Relaxed structures: amorphous Al62Ba20Si18 oxynitride with 34% N

A learned potential made each cell by melting and quenching, and DFT then relaxed it at 0 K.

A cell of the glass, with its volume free (Al27Ba9N19O37Si8), relaxed in r2SCAN+rVV10:
100
Lattice="11.0061 0 0 0 11.0061 0 0 0 11.0061" pbc="T T T"
Al 10.778 5.349 0.062
Al 6.072 2.161 0.201
O 1.521 5.387 0.18
N 7.99 2.058 0.363
N 10.178 7.04 0.445
N 3.247 2.065 0.618
O 5.703 3.824 0.61
O 7.068 8.187 0.602
O 0.957 0.424 0.652
Al 8.37 3.88 0.659
O 10.199 3.898 1.117
Si 2.09 1.21 1.484
O 5.905 1.278 1.745
N 8.05 10.332 2.029
Al 7.725 1.133 2.096
Al 10.542 7.425 2.143
Si 6.916 9.119 2.083
O 10.799 9.159 2.166
O 5.374 9.678 2.175
Al 5.962 4.304 2.257
O 7.787 4.257 2.324
O 1.212 2.279 2.405
O 2.985 0.257 2.538
Al 10.559 2.8 2.515
Ba 2.737 4.396 2.49
O 5.219 5.917 2.499
O 9.702 1.254 2.613
Al 9.727 10.415 2.633
Al 4.776 0.282 2.656
Ba 3.56 8.052 3.048
O 0.975 6.693 3.051
O 7.064 8.115 3.355
N 9.494 6.497 3.567
N 5.192 3.666 3.817
Al 8.636 4.734 3.844
O 7.587 1.726 3.883
O 5.104 0.732 4.336
N 9.993 3.386 4.258
Al 5.362 5.478 4.28
Si 11.003 6.67 4.413
Al 7.978 7.131 4.442
O 9.746 10.581 4.43
Al 9.172 1.402 4.643
Ba 1.481 0.749 4.714
Al 6.022 2.264 4.658
O 1.708 3.378 4.732
N 7.198 5.509 4.906
O 0.108 8.22 4.982
O 4.073 6.364 5.056
O 3.866 9.37 5.262
Si 0.319 3.912 5.368
N 0.342 5.612 5.625
Al 9.798 9.233 5.559
Al 4.494 10.923 5.812
O 8.404 8.107 5.896
N 3.208 0.995 6.472
N 9.417 1.247 6.48
N 6.362 2.664 6.46
Al 6.89 4.588 6.612
Ba 2.131 7.888 6.588
Ba 3.454 3.929 6.667
Ba 5.745 8.073 6.671
O 0.361 3.546 6.983
O 5.722 10.827 7.068
Al 8.192 2.444 7.179
N 10.068 9.494 7.332
N 8.469 4.197 7.433
O 5.676 5.528 7.436
Si 10.144 0.151 7.589
O 0.795 0.402 7.554
Al 0.122 5.27 7.552
Si 2.44 0.493 7.846
Al 9.038 8.05 7.755
Al 5.915 1.358 7.924
O 9.834 6.519 7.946
O 1.68 5.89 8.085
O 2.856 9.833 8.367
O 7.568 1.56 8.548
Al 8.939 5.14 8.842
N 2.601 1.504 9.148
O 9.769 0.368 9.23
N 7.992 8.033 9.245
O 10.614 4.709 9.385
N 5.286 8.588 9.352
O 3.474 4.519 9.519
Si 3.699 8.977 9.604
N 5.145 1.728 9.671
Al 2.311 5.852 9.7
Ba 0.319 2.322 9.793
O 2.841 7.581 9.827
Ba 5.617 5.874 9.943
Al 8.195 0.817 9.97
Al 3.629 2.878 9.982
Si 6.785 8.977 9.986
O 7.122 10.506 10.266
Al 3.709 0.656 10.384
Ba 0.411 9.351 10.441
N 8.175 5.291 10.505
Al 8.482 7.092 10.819
O 3.449 10.004 10.848

A cell of the glass, with its volume free (Al27Ba9N19O37Si8), relaxed in r2SCAN+rVV10:
100
Lattice="11.0451 0 0 0 11.0451 0 0 0 11.0451" pbc="T T T"
O 1.687 10.74 0.103
O 6.453 5.732 0.236
Si 8.03 5.673 0.305
N 5.006 0.661 0.39
Al 6.054 2.158 0.41
O 1.351 5.38 0.496
N 3.912 6.088 0.676
Al 9.066 0.621 0.756
O 10.614 1.475 0.816
Ba 3.027 3.163 0.867
O 7.729 1.753 0.969
Ba 10.732 8.362 1.048
Si 5.548 10.187 0.954
N 4.186 9.18 1.145
O 8.499 4.387 1.201
O 8.453 6.994 1.205
Al 5.324 5.263 1.476
N 5.714 3.461 1.682
O 8.842 10.244 1.812
Al 3.974 7.5 1.894
Al 7.544 3.174 2.105
Al 1.608 5.724 2.303
O 6.284 10.515 2.421
O 10.935 5.894 2.593
Al 7.545 6.901 2.692
O 2.389 7.309 2.7
N 5.643 6.693 2.782
Si 7.735 10.053 3.002
N 2.315 4.289 3.189
Ba 3.817 0.109 3.302
N 7.407 8.443 3.731
N 8.138 2.832 3.791
Ba 11.005 2.833 3.774
O 8.346 5.814 3.871
Al 10.106 6.374 4.002
Si 5.772 7.77 4.136
O 10.189 8.126 4.086
O 4.612 8.867 4.2
N 8.41 10.706 4.422
O 1.528 0.903 4.546
Al 7.707 1.302 4.741
Al 7.692 4.356 4.695
O 5.94 1.147 4.82
Al 3.139 4.24 4.756
Al 8.882 8.936 4.9
O 3.717 2.565 5.088
O 5.931 4.278 5.136
Ba 2.361 7.859 5.256
O 10.806 5.593 5.376
Al 5.396 2.604 5.614
O 5.87 7.11 5.631
Al 2.67 1.264 5.812
N 3.449 5.338 6.211
O 8.37 4.231 6.293
Al 5.326 5.562 6.339
N 10.374 2.269 6.367
N 3.317 10.685 6.4
Ba 10.993 10.782 6.449
Ba 6.052 10.033 6.515
O 7.826 1.539 6.569
O 9.137 8.928 6.596
Si 8.907 2.777 6.923
O 2.034 2.371 7.042
Si 10.843 5.925 6.97
O 0.623 7.347 7.147
O 5.557 2.553 7.359
O 9.28 6.273 7.527
Al 0.413 2.941 7.593
N 0.618 4.73 7.833
Al 2.477 5.121 7.839
N 6.108 5.261 7.991
Al 9.228 8.001 8.124
Si 3.08 10.467 8.076
Al 7.988 4.975 8.175
O 1.619 9.68 8.267
Al 6.989 2.013 8.383
N 8.483 3.131 8.535
Al 5.12 3.815 8.618
Si 2.556 2.328 8.674
O 7.731 8.682 8.749
N 3.456 0.974 8.822
Al 1.158 8.015 8.812
O 6.634 0.307 8.909
O 2.497 6.593 8.867
N 3.302 3.838 8.976
N 4.114 9.648 9.22
N 0.926 2.094 9.289
O 10.507 8.156 9.333
Al 4.903 0.28 9.638
Ba 5.545 7.399 9.602
Al 7.742 10.115 9.722
O 5.975 2.74 9.79
O 8.56 5.663 9.841
O 9.233 10.926 10.205
Al 0.526 0.803 10.528
Ba 10.483 3.991 10.517
O 1.898 8.097 10.631
Al 2.495 6.379 10.661
Al 2.957 9.537 10.793
O 6.707 9.584 11.038

A cell of the glass, with its volume free (Al27Ba8N19O36Si8), relaxed in r2SCAN+rVV10:
98
Lattice="11.028 0 0 0 11.028 0 0 0 11.028" pbc="T T T"
Al 6.321 10.838 0.066
O 9.207 5.445 0.227
N 8.206 10.656 0.345
O 0.577 2.878 0.445
Al 1.776 4.221 0.479
O 4.603 5.524 0.781
O 4.674 10.552 0.908
O 0.916 5.674 0.961
N 6.64 1.397 1.555
Al 10.356 5.563 1.61
Si 8.178 0.541 1.83
O 2.762 3.697 1.814
Ba 5.056 7.903 1.801
Al 10.938 2.475 2.054
N 9.259 1.819 2.23
Al 4.172 4.643 2.189
O 9.75 6.938 2.483
O 10.439 4.118 2.63
O 7.79 4.822 2.917
Ba 2.773 10.815 2.856
O 8.117 10.405 3.016
Al 5.805 1.967 3.135
Al 8.831 3.428 3.117
O 5.175 3.62 3.166
O 7.157 7.793 3.248
O 2.27 8.183 3.185
O 0.875 1.754 3.308
O 3.751 5.931 3.389
Al 8.283 6.447 3.351
Ba 10.477 9.12 3.587
O 4.362 1.234 4.041
Si 2.762 6.987 4.134
Al 7.202 9.38 4.1
N 6.837 1.64 4.649
Ba 2.757 3.296 4.585
Al 0.037 1.333 4.831
O 8.978 3.254 4.885
N 5.583 9.749 4.855
O 1.223 0.005 5.112
O 1.67 6.156 5.078
O 8.717 6.293 5.053
Al 5.48 0.53 5.315
N 9.496 0.659 5.425
Ba 6.476 4.434 5.356
Si 8.279 1.86 5.527
O 3.574 7.595 5.486
O 8.372 9.047 5.481
O 0.65 2.556 5.964
Al 5.182 8.377 5.977
Al 8.042 7.414 6.227
Ba 10.514 5.087 6.33
N 6.287 6.921 6.354
O 10.891 9.498 6.587
Al 9.163 10.314 6.566
Al 2.436 6.738 6.668
Si 1.23 10.519 6.656
O 2.604 9.747 6.932
N 7.816 2.274 7.148
N 5.21 0.727 7.175
N 3.55 5.554 7.495
O 9.251 7.389 7.517
Si 0.89 2.262 7.587
O 1.047 7.159 7.638
O 2.358 3.056 7.727
Al 5.142 6.523 7.722
Al 4.075 10.35 7.715
N 1.024 0.587 7.93
Al 10.72 8.266 7.874
N 4.797 8.623 7.858
Al 7.018 0.788 8.04
N 8.343 10.537 8.177
Al 8.859 3.086 8.353
N 10.718 3.054 8.457
Si 3.163 4.245 8.57
O 8.384 4.833 8.765
Al 4.767 1.727 8.865
O 3.71 0.232 9.239
N 4.571 3.556 9.221
N 5.637 6.59 9.483
Si 5.134 8.232 9.484
N 10.653 9.169 9.463
Al 0.757 10.661 9.632
N 6.286 1.183 9.752
Al 9.216 10.574 9.817
O 2.22 4.693 9.855
Ba 8.291 7.653 9.963
Al 10.524 2.391 10.173
O 10.539 0.677 10.255
N 8.747 2.784 10.285
Al 5.292 4.947 10.301
Ba 1.583 7.336 10.304
O 6.209 9.153 10.293
Si 8.345 4.427 10.356
O 3.768 8.546 10.366
Al 3.503 10.292 10.683
O 6.794 4.165 10.908
Al 7.068 2.289 10.991
O 1.822 10.366 11.021

A cell of the glass, with its volume free (Al27Ba9N19O37Si8), relaxed in r2SCAN+rVV10:
100
Lattice="10.9698 0 0 0 10.9698 0 0 0 10.9698" pbc="T T T"
Al 1.34 5.084 0.099
Ba 10.133 7.396 0.147
O 3.746 7.77 0.18
Al 2.393 0.676 0.388
O 1.79 9.881 0.429
N 4.148 0.89 0.694
Al 10.797 2.452 0.823
N 8.679 9.253 0.783
Al 5.236 8.268 1.023
O 0.05 4.272 1.137
O 1.672 6.559 1.129
Al 5.787 0.458 1.158
Al 2.215 8.369 1.262
O 1.266 1.62 1.429
Si 6.895 5.638 1.413
Al 7.854 3.006 1.496
N 5.525 4.672 1.461
O 6.685 1.766 2.011
N 6.491 7.222 2.045
N 5.886 9.769 2.015
O 9.455 2.362 2.091
Al 7.609 8.785 2.122
Ba 10.418 10.691 2.121
N 8.12 4.715 2.204
O 2.911 4.42 2.436
O 0.689 8.561 2.41
Al 9.993 4.987 2.477
O 9.863 6.739 2.605
O 3.233 8.044 2.742
Si 4.52 4.507 2.759
Al 2.534 6.185 2.765
Si 0.045 7.515 3.495
O 4.336 5.946 3.641
Al 6.214 2.052 3.686
Al 5.803 6.983 3.749
Si 6.086 9.983 3.745
Ba 2.483 2.117 3.815
O 4.945 3.297 3.79
N 7.803 9.525 3.818
Al 9.586 2.536 3.884
N 1.208 6.416 3.994
Al 7.993 4.663 4.15
O 10.755 1.275 4.206
N 9.932 4.339 4.169
N 5.62 0.499 4.377
N 7.768 2.739 4.376
Al 3.365 8.598 4.436
O 6.819 5.872 4.593
O 10.158 8.404 4.626
N 5.301 8.615 4.624
O 2.654 10.15 4.876
Si 8.827 9.235 5.143
Al 1.681 5.74 5.615
O 2.759 4.38 5.793
O 2.866 7.428 5.8
Al 10.447 0.885 5.897
Al 10.061 4.355 5.99
Si 7.978 2.792 6.109
Al 5.423 0.884 6.165
N 9.236 10.511 6.194
O 7.871 8.3 6.256
Al 6.053 8.761 6.346
N 9.674 2.495 6.404
O 8.165 4.455 6.359
Ba 5.105 4.905 6.438
Si 2.568 10.866 6.365
O 1.074 0.577 6.595
O 6.454 2.33 6.587
N 3.743 1.007 6.773
N 0.297 5.393 6.82
O 6.312 10.44 6.947
Si 3.149 7.991 7.339
O 4.808 8.137 7.417
O 2.56 9.55 7.42
Al 7.99 10.816 7.517
Al 8.744 7.997 7.853
Ba 1.798 3.024 8.045
Al 0.632 6.463 8.266
O 10.411 7.811 8.295
O 8.027 1.3 8.401
O 7.73 6.745 8.425
N 2.404 7.06 8.488
O 8.248 9.504 8.75
Ba 8.923 4.361 9.043
Ba 0.272 10.484 9.075
O 5.11 5.918 9.221
Ba 4.357 10.52 9.223
O 2.228 1.011 9.624
Al 6.519 6.801 9.648
O 0.185 5.512 9.722
Al 3.481 6.289 9.829
Al 8.28 1.448 10.104
N 2.791 4.626 10.165
N 10.062 1.539 10.43
Ba 4.821 3.192 10.409
O 6.189 8.439 10.381
Al 7.572 9.598 10.42
O 6.908 0.266 10.641
O 7.609 2.965 10.74
O 7.48 5.951 10.877

A cell of the glass, with its volume free (Al27Ba9N19O37Si8), relaxed in r2SCAN+rVV10:
100
Lattice="11.0734 0 0 0 11.0734 0 0 0 11.0734" pbc="T T T"
O 10.963 5.315 0.036
Si 2.998 7.19 0.136
Al 3.681 1.708 0.198
O 7.921 8.568 0.267
O 10.888 9.982 0.466
Al 4.374 4.782 0.837
Al 9.614 1.764 0.867
Al 0.879 0.221 0.981
N 8.431 0.345 0.995
N 9.031 3.518 1.09
Ba 6.468 2.311 1.156
O 3.818 3.172 1.192
Ba 5.491 9.24 1.172
O 4.346 0.557 1.419
Ba 8.945 6.549 1.394
Al 1.221 8.65 1.44
N 2.996 7.668 1.799
O 11.011 1.415 2.007
Ba 1.366 3.83 2.004
O 1.912 10.251 2.001
O 4.694 5.603 2.494
O 11.033 8.07 2.502
Si 8.299 0.06 2.654
Al 3.198 0.213 2.742
Al 8.833 3.622 2.907
O 6.862 10.453 2.993
Si 3.314 6.671 3.119
O 7.572 4.844 3.207
N 8.463 1.723 3.388
O 8.621 7.912 3.405
N 9.675 10.438 3.43
Al 10.319 1.074 3.628
O 2.21 5.596 3.584
Si 9.977 8.769 3.551
O 2.237 1.337 3.683
O 5.792 2.934 3.737
Al 5.851 4.678 3.682
O 10.317 4.058 3.789
O 4.142 10.324 3.918
Al 5.902 10.185 4.436
Al 6.972 1.965 4.576
N 3.63 7.648 4.556
O 10.602 8.488 5.049
N 5.529 5.562 5.221
Al 3.217 9.495 5.227
O 6.273 0.544 5.304
Al 1.65 1.082 5.315
N 10.868 1.646 5.307
Al 10.769 3.52 5.386
Ba 8.25 6.534 5.414
Si 5.064 7.189 5.417
N 6.074 8.619 5.371
O 1.506 10.328 5.525
Ba 1.536 6.695 5.899
O 7.874 2.492 5.966
Al 10.899 9.823 6.146
Al 9.237 1.344 6.305
O 2.708 1.848 6.48
O 1.022 4.144 6.466
O 9.616 4.167 6.534
O 9.28 10.643 6.512
N 3.921 9.735 6.882
Si 5.377 8.882 7.004
Al 5.301 5.22 7.056
O 10.26 6.487 7.079
N 5.139 7.154 7.228
Al 2.432 3.339 7.288
Ba 5.069 1.083 7.426
Al 8.286 3.536 7.608
O 0.112 8.855 7.614
O 8.53 8.171 7.691
Al 10.754 4.933 7.795
O 6.429 9.745 7.942
Al 8.213 9.899 7.889
O 9.008 1.91 7.966
N 6.611 4.248 7.999
N 3.869 4.387 7.991
Si 10.055 7.759 8.056
O 0.507 0.699 8.385
N 1.096 5.83 8.723
O 1.82 3.24 8.98
O 9.437 4.412 8.966
Ba 2.145 9.736 9.035
Al 9.924 0.889 9.055
Al 5.33 3.792 9.277
Al 2.562 4.904 9.291
N 8.981 10.493 9.351
Ba 6.696 7.021 9.497
Al 1.082 1.813 9.638
O 10.109 7.323 9.629
O 4.85 2.166 9.933
Si 0.45 6.543 10.115
N 10.488 2.115 10.376
O 4.166 8.018 10.402
Al 9.927 3.901 10.584
O 5.757 4.672 10.806
N 1.398 7.748 10.846
N 2.074 1 10.892
N 3.049 5.507 10.94
Al 9.052 9.94 11.054

A cell of the glass, with its volume free (Al27Ba9N19O37Si8), relaxed in r2SCAN+rVV10:
100
Lattice="11.0441 0 0 0 11.0441 0 0 0 11.0441" pbc="T T T"
Ba 4.207 0.692 0.102
O 1.372 0.97 0.245
O 7.252 0.535 0.339
O 8.192 3.45 0.348
Ba 5.668 8.184 0.325
Al 6.897 2.185 0.511
O 3.712 6.423 0.7
Ba 0.934 3.498 0.981
O 9.831 5.45 1.039
Al 0.783 10.526 1.077
O 8.15 9.165 1.211
Si 8.737 4.355 1.636
O 1.716 9.153 1.732
Al 7.383 10.643 1.796
O 6.078 2.435 2.059
O 5.619 10.379 2.141
Si 3.832 6.272 2.325
N 3.221 0.563 2.47
O 9.764 3.395 2.509
N 7.461 4.996 2.495
N 0.34 0.33 2.812
Al 5.742 3.988 2.834
N 3.996 4.628 2.792
O 5.088 7.207 2.816
O 2.508 6.924 3.026
N 8.031 0.544 3.22
Si 4.494 10.876 3.235
Si 1.897 1.047 3.301
Ba 10.685 7.161 3.254
Al 2.425 8.666 3.264
O 1.83 2.654 3.408
Al 9.755 0.968 3.576
Al 6.786 1.745 3.924
Al 2.554 4.207 3.914
Al 10.507 3.768 4.133
N 3.936 9.48 4.07
Si 7.61 4.9 4.214
N 0.828 4.957 4.174
O 5.173 0.923 4.339
Al 5.282 8.194 4.281
O 6.921 8.93 4.391
N 6.599 3.539 4.486
Al 0.414 10.391 4.49
O 10.311 2.167 4.751
N 1.319 8.898 4.775
O 1.876 0.407 4.926
O 9.164 4.769 4.888
O 7.141 6.264 4.906
O 9.782 10.6 4.882
Al 7.94 10.306 4.993
O 7.213 0.838 5.643
Al 2.964 9.93 5.618
O 2.928 4.289 5.664
O 10.396 7.241 5.837
Al 1.394 5.259 5.936
N 5.15 7.588 6.037
Al 7.029 7.751 6.017
Al 5.537 0.88 6.204
Al 9.627 5.705 6.435
O 2.06 6.747 6.499
Ba 5.469 4.917 6.592
Al 1.037 8.222 6.578
N 8.013 9.339 6.649
O 4.148 10.97 6.634
Ba 2.228 2.156 6.813
Ba 9.424 1.6 7.061
N 0.012 4.685 7.116
Al 3.655 7.492 7.102
Al 9.424 8.217 7.054
O 5.214 2.301 7.283
N 8.292 6.675 7.299
N 2.634 9.084 7.259
N 10.896 8.723 7.962
O 7.609 3.012 8.124
O 6.563 0.427 8.261
Al 7.4 9.881 8.308
Al 3.494 10.357 8.281
N 0.116 0.464 8.492
Si 6.302 2.047 8.519
O 3.922 6.446 8.48
Si 0.164 4.413 8.799
O 2.882 0.874 8.902
Al 7.603 6.941 8.963
Si 10.633 10.041 9.045
O 6.733 8.451 9.065
N 1.148 3.17 9.332
O 8.888 10.028 9.295
O 9.519 4.517 9.401
Al 1.256 1.327 9.556
Al 7.702 3.977 9.642
O 6.852 5.513 9.646
O 0.533 5.746 9.82
O 4.059 9.628 9.77
N 6.007 2.717 10.036
Ba 4.038 4.644 9.989
Ba 2.05 7.944 10.094
O 8.927 7.348 10.198
Al 9.933 5.958 10.414
Al 9.134 9.064 10.837
N 10.892 9.614 10.767
